Relaxed point defects in AgHg2GaSe4 (I-4)

Each is one defect in a periodic cell, named by the atoms that it adds and removes. Nearby atoms may have rearranged, and its site needn't be the most stable one. Unless it was free, the lattice is the bulk crystal's, which may come from another functional.

Se in place of one Hg atom (Ag6Ga6Hg11Se25, charge +1, atomic moments summing to 0.7 μB), loosely relaxed in r2SCAN:
48
Lattice="2.9998 -8.9993 -6.0348 2.9998 8.9993 -6.0348 8.9993 -2.9998 6.0348" pbc="T T T"
Ga 9.07 -0.141 -9.116
Se 7.539 1.41 -7.913
Se 4.559 -1.328 -7.804
Se 10.391 -1.432 -7.591
Se 4.274 4.55 -7.578
Se 7.737 -4.609 -7.467
Se 5.92 0.214 -6.596
Ag 3.184 -2.799 -6.083
Ag 8.799 2.824 -6.073
Hg 6.04 5.888 -6.089
Ag 3 -8.971 -6.008
Hg 5.973 -6.031 -6.025
Ag 9.011 -2.908 -5.894
Ag 3 2.987 -5.869
Se 4.648 -4.301 -4.464
Se 13.337 -1.594 -4.527
Se 4.608 7.58 -4.516
Se 7.409 -7.633 -4.408
Se 10.587 -4.352 -4.362
Se 7.336 -1.629 -4.399
Se 10.517 1.619 -4.433
Se 7.367 4.295 -4.417
Se 4.55 1.602 -4.298
Hg 2.778 -5.738 -3.324
Hg 3.302 5.659 -3.23
Hg 8.989 5.945 -3.06
Ga 11.952 -2.88 -3.021
Hg 2.994 -0.111 -2.97
Hg 8.955 -0.087 -3.006
Ga 11.953 2.972 -3.008
Hg 8.993 -6.015 -2.936
Ga 6.054 -3.016 -2.922
Ga 6 2.933 -2.924
Se 1.379 1.579 -1.563
Se 10.658 4.437 -1.577
Se 10.748 -7.501 -1.517
Se 7.315 -4.501 -1.472
Se 4.664 -1.622 -1.5
Se 10.64 -1.583 -1.482
Se 7.414 1.574 -1.517
Hg 8.972 -8.838 -0.073
Ag 6.025 0.015 0.041
Hg 8.966 3.117 -0.032
Hg 8.962 -3.034 0.057
Se 10.405 -4.692 1.594
Se 7.599 -1.35 1.634
Se 10.335 1.425 1.606
Ga 9.016 -0.001 3.07

Se in place of one Ga atom (Ag6Ga5Hg12Se25, charge +1), relaxed in r2SCAN:
48
Lattice="2.9998 -8.9993 -6.0348 2.9998 8.9993 -6.0348 8.9993 -2.9998 6.0348" pbc="T T T"
Hg 5.949 -2.906 -9.113
Hg 5.986 2.982 -9.071
Ga 9.005 -0.032 -9.042
Se 4.333 -1.405 -7.601
Se 10.348 -1.439 -7.602
Se 7.639 1.395 -7.642
Se 4.371 4.607 -7.639
Se 7.474 -4.565 -7.527
Hg 6.017 -0.01 -6.081
Ag 8.946 -3.02 -6.039
Hg 12 -0.019 -6.039
Hg 5.895 -6.067 -5.897
Se 7.536 4.419 -4.587
Se 10.579 -4.349 -4.456
Se 13.403 -1.654 -4.459
Se 7.391 -1.618 -4.453
Se 4.496 1.585 -4.54
Se 10.591 1.637 -4.47
Se 4.606 7.637 -4.48
Se 7.414 -7.661 -4.427
Se 4.561 -4.324 -4.424
Hg 9.095 -0.089 -3.09
Hg 9.007 -6.003 -3.022
Ga 5.998 -2.979 -3.004
Ga 12.001 -3.001 -3.017
Hg 2.95 -0.048 -2.997
Se 6.006 3.027 -2.966
Ga 11.984 2.994 -3.021
Se 10.63 -7.595 -1.569
Se 7.385 -4.377 -1.599
Se 10.654 -1.623 -1.556
Se 4.665 -1.541 -1.578
Se 1.366 1.592 -1.572
Se 10.626 4.401 -1.589
Se 7.488 1.529 -1.525
Ag 6.057 -6.027 -0.094
Hg 2.997 -2.967 -0.057
Ag 11.995 0.027 -0.059
Ag 11.977 -6.003 -0.001
Hg 8.988 -3.001 0.021
Ag 6.04 0.021 0.023
Hg 9.065 3.037 0.087
Se 10.382 -4.651 1.574
Se 7.617 -1.344 1.59
Se 10.435 1.339 1.609
Hg 6.022 -2.959 3.029
Ga 9.004 0.011 3.047
Ag 8.988 -3.006 6.009

Ag in place of one Se atom (Ag7Ga6Hg12Se23, charge +1), loosely relaxed in r2SCAN:
48
Lattice="2.9998 -8.9993 -6.0348 2.9998 8.9993 -6.0348 8.9993 -2.9998 6.0348" pbc="T T T"
Ga 8.956 0.038 -9.019
Hg 6.049 2.974 -8.991
Hg 6.172 -3.077 -8.934
Se 4.391 -1.418 -7.667
Se 10.32 -1.38 -7.596
Se 4.427 4.658 -7.601
Se 7.697 1.461 -7.52
Ag 3.031 -2.968 -6.074
Ag 8.993 -3.046 -6.096
Hg 5.957 0.026 -6.073
Hg 5.903 -6.047 -6.032
Ag 8.982 3.026 -5.721
Se 7.373 -7.651 -4.453
Se 4.55 -4.377 -4.466
Se 10.578 -4.369 -4.45
Se 7.37 -1.71 -4.524
Se 4.623 1.698 -4.495
Se 7.261 4.541 -4.524
Se 13.403 -1.624 -4.41
Se 10.653 1.579 -4.388
Se 4.549 7.659 -4.424
Hg 2.931 0.154 -3.142
Hg 8.937 -6.012 -3.002
Ga 5.987 -3.037 -3.047
Ga 11.975 -2.99 -3.01
Ga 6.16 2.875 -3.01
Hg 8.653 -0.054 -2.921
Ag 8.619 2.616 -2.535
Se 4.704 -1.438 -1.736
Se 10.507 4.373 -1.726
Se 10.62 -7.567 -1.574
Se 7.253 -4.485 -1.561
Se 10.576 -1.563 -1.627
Se 1.27 1.524 -1.538
Se 4.72 4.225 -1.526
Hg 9.078 -3.195 -0.17
Hg 2.994 -2.694 -0.172
Ag 12.025 0 -0.145
Hg 9.031 -9.043 -0.023
Ag 11.844 5.903 0.002
Ag 5.812 -0.357 0.301
Hg 9.38 3.156 0.376
Se 7.768 -1.425 1.533
Se 10.443 -4.637 1.581
Se 10.548 1.253 1.675
Hg 5.845 -2.733 2.759
Ga 9.054 -6.022 2.999
Ga 8.976 0.005 3.072

Ag in place of one Se atom (Ag7Ga6Hg12Se23, charge +3), relaxed in r2SCAN:
48
Lattice="2.9998 -8.9993 -6.0348 2.9998 8.9993 -6.0348 8.9993 -2.9998 6.0348" pbc="T T T"
Ga 8.902 0.042 -9.083
Hg 5.993 2.973 -9.074
Hg 6.081 -3.006 -8.88
Se 7.681 -4.723 -7.553
Se 7.676 1.485 -7.613
Se 4.382 -1.482 -7.541
Se 10.207 -1.329 -7.523
Se 4.464 4.55 -7.526
Hg 6.118 -0.004 -6.197
Hg 5.937 -6.081 -6.033
Ag 3.032 -3.079 -6.001
Ag 9.094 -3.136 -6.01
Ag 3.169 2.91 -6.018
Ag 14.858 -2.954 -5.92
Ag 8.944 2.974 -5.838
Se 6.976 4.356 -4.774
Se 7.35 -1.777 -4.555
Se 7.391 -7.699 -4.482
Se 4.601 -4.433 -4.443
Se 10.604 -4.437 -4.356
Se 13.309 -1.615 -4.373
Se 4.508 1.303 -4.445
Se 4.505 7.64 -4.435
Se 10.468 1.528 -4.319
Ga 5.39 3.219 -3.493
Hg 9.272 -0.628 -3.317
Ag 8.79 4.196 -3.119
Hg 8.934 -6.1 -3.005
Ga 5.996 -3.091 -3.006
Hg 2.68 -0.058 -3.008
Ga 12.036 -3.073 -2.926
Ga 11.988 2.784 -2.886
Se 4.745 -1.434 -1.745
Se 10.617 -7.601 -1.552
Se 7.271 -4.546 -1.557
Se 1.263 1.544 -1.492
Se 10.668 4.301 -1.527
Se 10.703 -1.71 -1.43
Hg 2.911 -2.533 -0.28
Hg 9.114 -3.409 -0.137
Hg 8.988 -8.932 0.057
Ag 5.856 -0.401 0.311
Hg 9.472 3.203 0.503
Se 7.95 -1.361 1.427
Se 10.356 -4.866 1.65
Se 10.613 1.239 1.702
Hg 6.043 -1.969 2.959
Ga 9.046 0.049 3.095

Ag in place of one Se atom (Ag7Ga6Hg12Se23, charge -1), relaxed in r2SCAN:
48
Lattice="2.9998 -8.9993 -6.0348 2.9998 8.9993 -6.0348 8.9993 -2.9998 6.0348" pbc="T T T"
Hg 6.109 -3.216 -9.116
Ga 8.972 0.03 -8.999
Se 4.439 -1.408 -7.667
Se 7.768 -4.664 -7.569
Se 10.312 -1.464 -7.618
Se 4.444 4.693 -7.571
Se 7.704 1.478 -7.517
Ag 3.068 -2.973 -6.092
Hg 5.873 0.125 -6.092
Hg 6.055 -5.998 -6.031
Ag 9.066 -3.069 -5.885
Ag 9.014 3.091 -5.819
Se 7.306 4.62 -4.551
Se 10.783 -4.415 -4.496
Se 7.335 -1.626 -4.532
Se 4.566 1.769 -4.493
Se 7.417 -7.614 -4.369
Se 4.618 -4.338 -4.44
Se 13.437 -1.589 -4.379
Se 10.738 1.635 -4.444
Se 4.514 7.723 -4.406
Hg 9.103 -5.858 -3.083
Hg 9.05 -0.295 -3.074
Hg 2.928 0.196 -3.133
Ga 6.021 -2.978 -3
Ga 12 -3.008 -3.002
Ga 6.188 2.913 -3.017
Hg 9.09 5.918 -2.983
Hg 3.058 -5.952 -2.942
Ag 8.645 2.443 -2.869
Se 4.727 -1.378 -1.71
Se 10.631 -7.578 -1.557
Se 7.362 -4.393 -1.559
Se 10.748 -1.537 -1.483
Se 1.325 1.588 -1.488
Se 10.482 4.143 -1.517
Hg 7.736 1.908 -0.161
Hg 9.07 -9.166 -0.121
Hg 3.024 -2.635 -0.101
Ag 11.792 5.916 -0.065
Hg 9.034 -3.001 -0.025
Ag 11.929 0.293 0.132
Ag 5.937 -0.177 0.224
Se 10.474 -4.613 1.577
Se 10.214 1.57 1.588
Se 7.69 -1.418 1.685
Ga 9.069 -5.926 3.053
Ga 9.084 0.063 3.059

Ag in place of one Se atom (Ag7Ga6Hg12Se23, charge -3), loosely relaxed in r2SCAN:
48
Lattice="2.9998 -8.9993 -6.0348 2.9998 8.9993 -6.0348 8.9993 -2.9998 6.0348" pbc="T T T"
Hg 6.098 -3.256 -9.124
Ga 8.96 -0.013 -9.029
Se 4.502 -1.427 -7.678
Se 4.383 4.666 -7.666
Se 10.359 -1.433 -7.635
Se 7.67 1.424 -7.564
Hg 6.124 -6.024 -6.06
Hg 5.942 -0.045 -5.98
Hg 11.869 0.016 -5.959
Ag 9.133 -3.111 -5.93
Ag 2.967 3.208 -5.862
Se 7.375 4.594 -4.636
Se 4.606 -4.394 -4.52
Se 7.46 -1.654 -4.541
Se 13.461 -1.549 -4.45
Se 4.731 1.797 -4.482
Se 7.431 -7.709 -4.423
Se 10.88 -4.313 -4.433
Se 10.578 1.727 -4.388
Se 4.525 7.666 -4.444
Hg 3.013 0.213 -3.254
Hg 9.146 -5.867 -3.155
Ga 6.042 -2.981 -3.168
Hg 3.059 -5.972 -2.986
Hg 9.061 5.882 -3.003
Ga 12.1 -2.918 -2.932
Ga 6.388 2.942 -2.948
Ag 8.791 2.411 -2.405
Hg 7.935 -0.227 -1.989
Se 4.643 -1.495 -1.788
Se 7.406 -4.351 -1.669
Se 10.58 -7.631 -1.577
Se 10.853 -1.406 -1.607
Se 1.385 1.583 -1.562
Se 4.776 4.351 -1.582
Se 10.597 4.215 -1.537
Hg 9.155 -2.839 -0.242
Ag 12.041 -5.998 -0.135
Hg 2.982 -2.788 -0.141
Ag 11.889 5.98 -0.053
Ag 6.052 -5.891 0.003
Ag 5.971 -0.303 0.118
Hg 7.476 2.102 0.112
Se 10.489 -4.558 1.475
Se 10.202 1.539 1.556
Se 7.726 -1.495 1.686
Ga 9.079 -5.887 2.922
Ga 9.06 0.046 3.04

Ag in place of one Se atom (Ag7Ga6Hg12Se23, charge +2, atomic moments summing to 0.6 μB), relaxed in r2SCAN:
48
Lattice="2.9998 -8.9993 -6.0348 2.9998 8.9993 -6.0348 8.9993 -2.9998 6.0348" pbc="T T T"
Ga 8.918 0.053 -9.031
Hg 6.139 -3.043 -8.905
Se 4.396 -1.442 -7.596
Se 10.226 -1.408 -7.58
Se 7.651 1.481 -7.556
Se 4.41 4.622 -7.597
Se 7.689 -4.706 -7.505
Hg 5.94 0.104 -6.092
Ag 3.043 3.035 -6.081
Hg 5.907 -6.067 -6.046
Ag 3.022 -2.994 -6.012
Ag 8.94 -3.035 -5.965
Ag 8.932 3.082 -5.863
Se 7.241 4.587 -4.551
Se 4.62 -4.347 -4.456
Se 7.339 -1.609 -4.485
Se 10.66 1.594 -4.482
Se 7.362 -7.638 -4.434
Se 10.591 -4.361 -4.41
Se 13.417 -1.636 -4.4
Se 4.591 1.681 -4.448
Se 4.505 7.673 -4.432
Hg 9.225 -0.341 -3.243
Hg 2.923 0.138 -3.065
Hg 3.058 -5.971 -3.028
Hg 8.978 -6.045 -3.018
Ga 6.018 -3.008 -2.999
Ga 12.034 -3.023 -2.972
Ag 8.551 2.568 -2.991
Ga 6.023 3.029 -3.039
Ga 12.031 2.964 -2.988
Se 4.723 -1.423 -1.693
Se 10.393 4.31 -1.749
Se 7.316 -4.468 -1.578
Se 10.625 -7.571 -1.537
Se 10.691 -1.646 -1.494
Se 1.254 1.51 -1.499
Hg 2.909 -2.633 -0.223
Hg 9.087 -9.199 -0.13
Hg 9.051 -3.223 -0.081
Ag 11.759 5.848 -0.056
Ag 5.781 -0.38 0.391
Hg 9.44 3.22 0.434
Se 10.44 -4.663 1.637
Se 7.78 -1.417 1.556
Se 10.53 1.268 1.715
Hg 5.809 -2.65 2.771
Ga 8.981 0.004 3.111

Ag in place of one Se atom (Ag7Ga6Hg12Se23, charge -2, atomic moments summing to 0.7 μB), relaxed in r2SCAN:
48
Lattice="2.9998 -8.9993 -6.0348 2.9998 8.9993 -6.0348 8.9993 -2.9998 6.0348" pbc="T T T"
Hg 6.124 -3.156 -9.066
Hg 6.024 3.003 -9.014
Se 4.444 -1.398 -7.66
Se 4.401 4.679 -7.652
Se 10.37 -1.412 -7.633
Se 7.684 1.425 -7.577
Ag 3.063 -3.035 -6.161
Hg 6.133 -6.032 -6.056
Ag 14.862 -3.027 -6.059
Ag 9.121 -3.056 -5.965
Hg 5.954 -0.01 -6.007
Hg 11.891 0.025 -5.954
Se 7.378 4.604 -4.612
Se 7.482 -7.71 -4.454
Se 4.611 -4.421 -4.504
Se 10.777 -4.362 -4.452
Se 7.437 -1.657 -4.503
Se 4.662 1.799 -4.534
Se 13.41 -1.587 -4.425
Se 10.584 1.692 -4.356
Se 4.544 7.686 -4.443
Hg 3.019 0.209 -3.201
Hg 9.095 -5.903 -3.078
Ga 6.034 -3.035 -3.125
Ga 5.995 -8.99 -3.015
Ga 12.006 -2.945 -2.954
Ga 6.303 2.944 -3.041
Ag 8.733 2.537 -2.444
Hg 7.901 -0.059 -2.257
Se 4.696 -1.481 -1.763
Se 10.649 -1.433 -1.683
Se 10.603 -7.647 -1.573
Se 7.385 -4.38 -1.612
Se 4.8 4.339 -1.565
Se 1.382 1.554 -1.522
Se 10.576 4.233 -1.549
Hg 9.174 -2.941 -0.139
Hg 2.999 -2.767 -0.136
Ag 6.091 -0.19 0.004
Ag 11.905 0.143 0.003
Ag 6.032 -5.935 0.062
Hg 7.773 2.014 0.233
Se 10.53 -4.597 1.515
Se 10.334 1.48 1.619
Se 7.737 -1.458 1.652
Ga 9.071 -5.898 2.939
Hg 6.075 -3.04 3.028
Ga 9.094 0.021 3.062

Ag in place of one Ga atom (Ag7Ga5Hg12Se24, charge -2), relaxed in r2SCAN:
48
Lattice="2.9998 -8.9993 -6.0348 2.9998 8.9993 -6.0348 8.9993 -2.9998 6.0348" pbc="T T T"
Ga 8.989 -0.012 -9.048
Hg 5.971 2.977 -8.973
Hg 6.094 -3.026 -8.911
Se 4.33 -1.426 -7.665
Se 10.408 -1.405 -7.658
Se 7.627 1.364 -7.587
Se 4.356 4.63 -7.59
Se 7.633 -4.488 -7.452
Hg 5.986 -5.89 -6.06
Ag 3.016 -2.995 -6.024
Ag 9.039 -2.89 -5.989
Hg 5.874 0 -6.009
Ag 2.999 8.988 -6.033
Se 4.455 1.604 -4.581
Se 7.512 4.403 -4.557
Se 7.36 -7.626 -4.456
Se 10.63 -4.372 -4.515
Se 13.401 -1.63 -4.452
Se 4.593 7.63 -4.451
Se 4.539 -4.364 -4.385
Se 7.37 -1.6 -4.447
Se 10.562 1.602 -4.445
Hg 2.979 0.012 -3.186
Hg 9.026 -6.003 -3.109
Ga 11.989 -3.027 -3.05
Ga 5.98 -2.966 -3.018
Ag 5.988 2.966 -3.018
Ga 11.957 2.968 -3.007
Hg 8.926 0.011 -2.913
Se 10.648 -7.583 -1.587
Se 7.396 -4.388 -1.644
Se 10.627 -1.638 -1.629
Se 4.615 -1.536 -1.63
Se 1.389 1.576 -1.552
Se 10.638 4.402 -1.577
Se 7.415 1.488 -1.436
Ag 6.051 -5.991 -0.07
Ag 11.916 0.016 -0.073
Hg 8.984 -8.986 -0.013
Hg 3.107 -2.986 0.027
Hg 8.993 -2.996 -0.008
Hg 9.051 2.878 -0.021
Ag 5.968 -0.054 0.058
Se 10.34 -4.69 1.565
Se 7.663 -1.335 1.608
Se 10.477 1.377 1.664
Hg 6.029 -3.041 2.863
Ga 9.067 0.007 3.061

Ag in place of one Ga atom (Ag7Ga5Hg12Se24, charge -1, atomic moments summing to 0.8 μB), relaxed in r2SCAN:
48
Lattice="2.9998 -8.9993 -6.0348 2.9998 8.9993 -6.0348 8.9993 -2.9998 6.0348" pbc="T T T"
Ga 8.985 -0.02 -9.046
Hg 5.975 2.981 -8.981
Hg 6.1 -3.029 -8.947
Se 4.335 -1.437 -7.665
Se 10.409 -1.41 -7.655
Se 7.637 1.376 -7.589
Se 4.36 4.618 -7.587
Se 7.663 -4.482 -7.436
Hg 5.991 -5.91 -6.059
Hg 5.891 0.004 -6.053
Ag 3.013 -2.997 -6.021
Ag 9.046 -2.876 -5.966
Ag 3.001 8.985 -6.029
Se 4.467 1.577 -4.568
Se 7.355 -7.631 -4.453
Se 10.628 -4.37 -4.5
Se 7.368 -1.591 -4.46
Se 13.408 -1.625 -4.455
Se 7.5 4.42 -4.546
Se 4.601 7.618 -4.458
Se 4.551 -4.368 -4.406
Se 10.554 1.605 -4.442
Hg 2.947 0.001 -3.166
Hg 9.018 -6.014 -3.098
Ga 11.998 -3.016 -3.054
Ga 5.977 -2.977 -3.021
Ag 5.974 2.973 -3.018
Ga 11.958 2.966 -3.001
Hg 8.933 0.021 -2.928
Se 10.645 -7.58 -1.584
Se 7.391 -4.385 -1.645
Se 10.63 -1.626 -1.618
Se 4.626 -1.524 -1.644
Se 1.388 1.58 -1.556
Se 10.638 4.4 -1.573
Se 7.378 1.493 -1.431
Ag 6.046 -5.983 -0.056
Hg 8.984 -8.988 -0.012
Hg 3.111 -2.979 -0.007
Hg 8.989 -3.003 -0.007
Ag 11.931 0.003 -0.047
Hg 9.039 2.893 -0.025
Ag 5.959 -0.057 0.08
Se 10.338 -4.696 1.559
Se 7.662 -1.334 1.6
Se 10.474 1.376 1.65
Hg 6.037 -3.037 2.877
Ga 9.054 0.009 3.064

Hg in place of one Se atom (Ag6Ga6Hg13Se23, charge -2), loosely relaxed in r2SCAN:
48
Lattice="2.9998 -8.9993 -6.0348 2.9998 8.9993 -6.0348 8.9993 -2.9998 6.0348" pbc="T T T"
Hg 6.236 -3.145 -9.22
Se 4.606 -1.554 -7.732
Se 10.403 -1.398 -7.709
Se 4.459 4.694 -7.699
Se 7.79 -4.558 -7.603
Se 7.66 1.418 -7.605
Hg 6.108 -5.981 -6.076
Ag 8.998 -2.792 -5.966
Hg 5.921 -0.01 -6.017
Hg 11.874 0.094 -6.021
Ag 8.974 3.005 -5.942
Se 4.514 1.88 -4.671
Se 7.362 4.621 -4.63
Se 4.551 7.769 -4.555
Se 7.456 -7.641 -4.46
Se 4.641 -4.323 -4.507
Se 13.419 -1.592 -4.479
Se 10.615 -4.197 -4.406
Se 7.462 -1.426 -4.39
Se 10.575 1.648 -4.398
Ga 6.062 -2.88 -3.156
Hg 3.013 0.209 -3.229
Ga 6.026 3.124 -3.231
Hg 3.066 -6.007 -3.056
Ga 5.992 -8.97 -3.048
Hg 9.046 -5.888 -2.995
Ga 12.189 -3.085 -3.005
Hg 9.13 5.853 -2.949
Hg 7.65 1.474 -2.39
Hg 9.481 -0.285 -1.921
Se 4.737 -1.363 -1.741
Se 10.639 -7.607 -1.595
Se 7.272 -4.374 -1.626
Se 1.38 1.6 -1.554
Se 10.457 4.105 -1.505
Se 11.195 -2.058 -1.066
Hg 3.039 -2.693 -0.182
Ag 11.767 5.94 -0.214
Ag 12.046 -5.956 -0.1
Ag 6.18 0.002 -0.073
Ag 11.848 0.391 -0.087
Hg 8.914 -3.11 -0.008
Hg 7.713 2.265 0.389
Se 10.462 -4.636 1.588
Se 7.659 -1.405 1.64
Se 10.28 1.573 1.583
Ga 8.981 -5.942 2.979
Ga 9.101 0.039 3.013

Hg in place of one Se atom (Ag6Ga6Hg13Se23, charge -1, atomic moments summing to 0.6 μB), loosely relaxed in r2SCAN:
48
Lattice="2.9998 -8.9993 -6.0348 2.9998 8.9993 -6.0348 8.9993 -2.9998 6.0348" pbc="T T T"
Hg 6.063 -2.9 -9.068
Se 7.662 -4.516 -7.659
Se 10.423 -1.423 -7.695
Se 4.506 4.721 -7.698
Se 4.406 -1.387 -7.604
Se 7.687 1.426 -7.602
Ag 9.087 -2.981 -6.056
Hg 6.101 -5.94 -6.033
Ag 3.027 -2.998 -6.04
Hg 5.988 0.074 -6.015
Se 4.428 1.773 -4.683
Se 7.436 -1.622 -4.55
Se 10.716 1.698 -4.555
Se 7.362 4.535 -4.592
Se 10.678 -4.317 -4.471
Se 13.469 -1.635 -4.485
Se 4.569 7.762 -4.513
Se 7.458 -7.6 -4.415
Se 4.656 -4.315 -4.437
Ga 5.86 3.149 -3.287
Hg 3.067 -6.008 -3.06
Hg 9.224 -0.075 -3.076
Hg 3.015 0.155 -3.077
Ga 6.023 -8.983 -3.026
Hg 9.041 -5.86 -2.998
Ga 12.078 -3.004 -3.041
Ga 6.077 -2.914 -3.042
Hg 9.127 5.795 -2.905
Hg 7.291 1.539 -2.013
Se 10.695 -7.585 -1.603
Se 4.811 -1.358 -1.641
Se 7.379 -4.318 -1.547
Se 10.8 -1.602 -1.549
Se 10.427 4.015 -1.48
Se 1.394 1.538 -1.425
Ag 11.925 0.321 -0.164
Ag 11.758 5.827 -0.213
Hg 9.045 -9.014 -0.065
Hg 3.068 -2.726 -0.107
Ag 6 -5.945 0.03
Hg 9.098 -2.938 -0.012
Ag 6.178 -0.008 0.153
Hg 8.042 2.07 0.578
Se 10.475 -4.587 1.599
Se 7.701 -1.466 1.733
Se 10.462 1.406 1.695
Ga 9.015 -5.916 3.013
Ga 9.146 -0.036 3.11

Hg in place of one Ga atom (Ag6Ga5Hg13Se24, charge -1), relaxed in r2SCAN:
48
Lattice="2.9998 -8.9993 -6.0348 2.9998 8.9993 -6.0348 8.9993 -2.9998 6.0348" pbc="T T T"
Hg 6.054 -3.015 -8.975
Ga 8.989 -0.014 -9.049
Hg 5.976 2.976 -9.004
Se 4.333 -1.427 -7.652
Se 10.401 -1.4 -7.647
Se 7.628 1.371 -7.6
Se 4.363 4.622 -7.604
Se 7.595 -4.441 -7.419
Hg 5.964 -5.935 -6.039
Ag 3.009 -2.998 -6.026
Ag 9.071 -2.88 -5.957
Hg 5.925 -0.017 -6.042
Se 4.422 1.565 -4.616
Se 7.545 4.441 -4.599
Se 7.361 -7.629 -4.452
Se 10.626 -4.375 -4.489
Se 13.402 -1.637 -4.451
Se 10.571 1.611 -4.456
Se 4.586 7.634 -4.454
Se 4.545 -4.36 -4.398
Se 7.371 -1.599 -4.445
Hg 9.021 -6.018 -3.086
Hg 2.967 -0.022 -3.125
Ga 5.982 -2.975 -3.018
Ga 11.994 -3.017 -3.035
Hg 8.968 0.003 -2.973
Hg 5.988 2.964 -3.004
Ga 11.965 2.971 -3.011
Se 10.648 -7.588 -1.583
Se 7.398 -4.386 -1.644
Se 10.621 -1.632 -1.621
Se 4.623 -1.548 -1.615
Se 1.387 1.579 -1.565
Se 10.645 4.411 -1.583
Se 7.46 1.449 -1.398
Ag 6.069 -6.014 -0.095
Ag 11.903 0.041 -0.096
Hg 9.002 -8.992 -0.005
Hg 3.049 -2.968 0.006
Hg 8.991 -3 -0.007
Ag 0.001 0.002 -0.002
Hg 9.068 2.951 0.001
Ag 5.95 -0.071 0.084
Se 10.348 -4.684 1.564
Se 7.652 -1.352 1.607
Se 10.459 1.368 1.644
Hg 6.024 -3.013 2.933
Ga 9.045 0.005 3.053

Ga in place of one Se atom (Ag6Ga7Hg12Se23, charge +1), relaxed in r2SCAN:
48
Lattice="2.9998 -8.9993 -6.0348 2.9998 8.9993 -6.0348 8.9993 -2.9998 6.0348" pbc="T T T"
Hg 6.073 -2.867 -9.045
Se 7.671 -4.581 -7.659
Se 7.738 1.456 -7.673
Se 4.499 4.688 -7.659
Se 4.351 -1.428 -7.6
Se 10.379 -1.439 -7.646
Hg 5.965 0.173 -6.229
Hg 6.017 -5.92 -6.033
Ag 2.996 -2.978 -5.956
Ag 8.972 -2.958 -6.004
Se 4.393 1.66 -4.679
Se 10.638 -4.359 -4.51
Se 13.427 -1.643 -4.472
Se 7.336 -1.525 -4.529
Se 10.606 1.668 -4.497
Se 7.349 4.424 -4.524
Se 4.589 7.727 -4.522
Se 7.478 -7.563 -4.446
Se 4.66 -4.282 -4.405
Hg 9.362 -0.367 -3.409
Ga 5.799 3.031 -3.317
Ga 6.063 -9.012 -3.062
Hg 3.038 -6.004 -3.089
Hg 9.102 -5.93 -2.975
Ga 12.046 -3.035 -3.049
Ga 6.093 -2.935 -2.978
Hg 2.96 0.086 -3.027
Ga 11.968 3.017 -2.953
Hg 9.032 5.8 -2.841
Se 7.418 -4.36 -1.552
Se 10.712 -1.621 -1.559
Se 4.833 -1.359 -1.586
Se 10.696 -7.588 -1.533
Ga 6.897 1.759 -1.547
Se 1.361 1.507 -1.401
Se 10.391 4.031 -1.438
Ag 11.931 0.246 -0.174
Hg 9.016 -9.012 -0.052
Hg 3.093 -2.796 -0.07
Ag 11.75 5.814 -0.142
Ag 5.988 -5.926 0
Hg 9.023 -2.971 0.051
Ag 6.191 0.016 0.214
Hg 8.508 2.259 0.339
Se 10.391 -4.621 1.652
Se 7.645 -1.469 1.768
Se 10.492 1.31 1.755
Ga 9.081 -0.072 3.16

Ga in place of one Se atom (Ag6Ga7Hg12Se23, charge +3), loosely relaxed in r2SCAN:
48
Lattice="2.9998 -8.9993 -6.0348 2.9998 8.9993 -6.0348 8.9993 -2.9998 6.0348" pbc="T T T"
Hg 6.315 -3.075 -8.872
Se 4.475 -1.472 -7.614
Se 10.159 -1.416 -7.611
Se 7.703 1.565 -7.588
Se 4.408 4.64 -7.609
Se 7.803 -4.781 -7.484
Hg 5.89 0.265 -6.241
Hg 5.899 -6.122 -6.084
Ag 14.682 -3.063 -6.066
Ag 3.035 -2.953 -6.028
Ag 3.138 3.092 -5.997
Ag 8.918 -3.007 -5.917
Ag 8.981 3.087 -5.754
Se 7.265 4.678 -4.649
Se 7.386 -7.638 -4.465
Se 4.626 -4.361 -4.524
Se 7.228 -1.587 -4.548
Se 4.461 7.715 -4.471
Se 10.583 -4.319 -4.368
Se 13.346 -1.555 -4.393
Se 4.652 1.664 -4.394
Se 10.451 1.496 -4.27
Hg 9.191 -0.885 -3.159
Ga 6.09 3.124 -3.158
Hg 3.068 -5.925 -3.057
Hg 2.908 0.068 -3.059
Ga 5.902 -8.909 -3.043
Hg 8.966 -6.05 -3.013
Ga 5.992 -3.047 -3.031
Ga 11.987 2.933 -2.987
Ga 12.084 -3.04 -2.938
Ga 8.579 2.62 -2.946
Se 10.271 4.242 -1.77
Se 4.738 -1.421 -1.725
Se 7.299 -4.478 -1.58
Se 10.623 -7.556 -1.522
Se 1.237 1.477 -1.532
Se 10.807 -1.673 -1.373
Hg 2.876 -2.559 -0.276
Hg 9.057 -9.229 -0.24
Hg 9.032 -3.249 -0.082
Ag 5.802 -0.373 0.349
Hg 9.469 3.245 0.602
Se 7.8 -1.393 1.531
Se 10.394 -4.705 1.63
Se 10.59 1.28 1.782
Hg 5.8 -2.544 2.734
Ga 8.981 0.019 3.113
